Relaxed crystal structures

CdAl2SiP4 (Pmn21), relaxed in r2SCAN:
{"group": "Pmn2_1", "cell": {"a": 7.857, "b": 6.655, "c": 6.398}, "sites": [["Al", "4b", 0.248, 0.3311, 0], ["Si", "2a", 0, 0.8214, -0.0008], ["Cd", "2a", 0, 0.1594, 0.5018], ["P", "2a", 0, 0.8014, 0.3523], ["P", "2a", 0, 0.147, 0.9014], ["P", "4b", 0.2702, 0.336, 0.3716]]}

CsCdAl2P3 (Ama2), relaxed in r2SCAN:
{"group": "Ama2", "cell": {"a": 6.936, "b": 9.845, "c": 9.992}, "sites": [["Cs", "4b", 0.25, 0.7419, 0.25], ["Cd", "4b", 0.25, 0.8726, 0.879], ["Al", "4b", 0.25, 0.1205, 0.1309], ["Al", "4a", 0, 0, 0.4925], ["P", "4a", 0, 0, 0.0221], ["P", "4b", 0.25, 0.6106, 0.8705], ["P", "4b", 0.25, 0.3707, 0.1116]]}

LiCdAl3P4 (P-43m), relaxed in r2SCAN:
{"group": "P-43m", "cell": {"a": 5.646}, "sites": [["Cd", "1a", 0, 0, 0], ["Li", "1b", 0.5, 0.5, 0.5], ["Al", "3c", 0, 0.5, 0.5], ["P", "4e", 0.2584, 0.2584, 0.2584]]}

Ca2Mg3CdP4 (P-3m1), relaxed in r2SCAN:
{"group": "P-3m1", "cell": {"a": 8.485, "c": 6.971}, "sites": [["Ca", "1a", 0, 0, 0], ["Ca", "3e", 0.5, 0, 0], ["Cd", "2d", "1/3", "2/3", 0.3593], ["Mg", "6i", 0.168, 0.832, 0.6331], ["P", "2d", "1/3", "2/3", 0.7543], ["P", "6i", 0.1636, 0.8364, 0.2525]]}

CdAl2SiP4 (Pc), relaxed in r2SCAN:
{"group": "Pn", "cell": {"a": 7.733, "b": 6.757, "c": 6.407, "beta": 89.97}, "sites": [["Al", "2a", 0, 0.8224, 0], ["Cd", "2a", -0.0029, 0.1656, 0.5053], ["Si", "2a", 0.2479, 0.3345, -0.0006], ["Al", "2a", 0.7499, 0.345, -0.0011], ["P", "2a", 0.9904, 0.8084, 0.3714], ["P", "2a", 0.0072, 0.1629, 0.903], ["P", "2a", 0.26, 0.3355, 0.3521], ["P", "2a", 0.7371, 0.357, 0.3704]]}

CdAl3SiP5 (P21), relaxed in r2SCAN:
{"group": "P2_1", "cell": {"a": 7.828, "b": 6.39, "c": 16.768, "beta": 96.73}, "sites": [["Al", "2a", 0.0135, -0.0006, 0.0673], ["Al", "2a", 0.5208, -0.0007, 0.0678], ["Al", "2a", 0.0786, 0.5, 0.3311], ["Al", "2a", 0.5858, 0.4995, 0.3347], ["Al", "2a", 0.1118, 0.0014, 0.4685], ["Al", "2a", 0.6209, 0.0017, 0.4661], ["Cd", "2a", 0.7826, 0.5021, 0.1332], ["Cd", "2a", 0.3134, 0.003, 0.261], ["Si", "2a", 0.2832, 0.4983, 0.1301], ["Si", "2a", 0.8178, -0.0002, 0.2724], ["P", "2a", 0.0383, 0.3706, 0.0658], ["P", "2a", 0.4943, 0.3703, 0.0651], ["P", "2a", 0.7863, 0.9005, 0.1422], ["P", "2a", 0.2798, 0.8509, 0.1192], ["P", "2a", 0.8161, 0.3532, 0.2751], ["P", "2a", 0.3155, 0.4023, 0.2612], ["P", "2a", 0.0659, 0.8725, 0.3347], ["P", "2a", 0.5991, 0.8724, 0.3332], ["P", "2a", 0.1196, 0.3751, 0.4644], ["P", "2a", 0.6149, 0.3753, 0.47]]}

CdAl2SiP4 (Cmc21), relaxed in r2SCAN:
{"group": "Cmc2_1", "cell": {"a": 7.848, "b": 13.302, "c": 6.414}, "sites": [["Cd", "4a", 0, 0.3332, 0.502], ["Si", "4a", 0, 0.1635, -0.0066], ["Al", "8b", 0.2598, 0.4161, -0.0067], ["P", "4a", 0, 0.33, 0.8975], ["P", "4a", 0, 0.1602, 0.3451], ["P", "8b", 0.268, 0.4161, 0.3651]]}

Li2MgCdAl2P4 (I-4), relaxed in r2SCAN:
{"group": "I-4", "cell": {"a": 5.77, "c": 11.532}, "sites": [["Mg", "2a", 0, 0, 0], ["Cd", "2c", 0, 0.5, 0.25], ["Al", "2b", 0, 0, 0.5], ["Al", "2d", 0, 0.5, 0.75], ["Li", "4e", 0, 0, 0.2467], ["P", "8g", 0.2212, 0.2558, 0.6238]]}
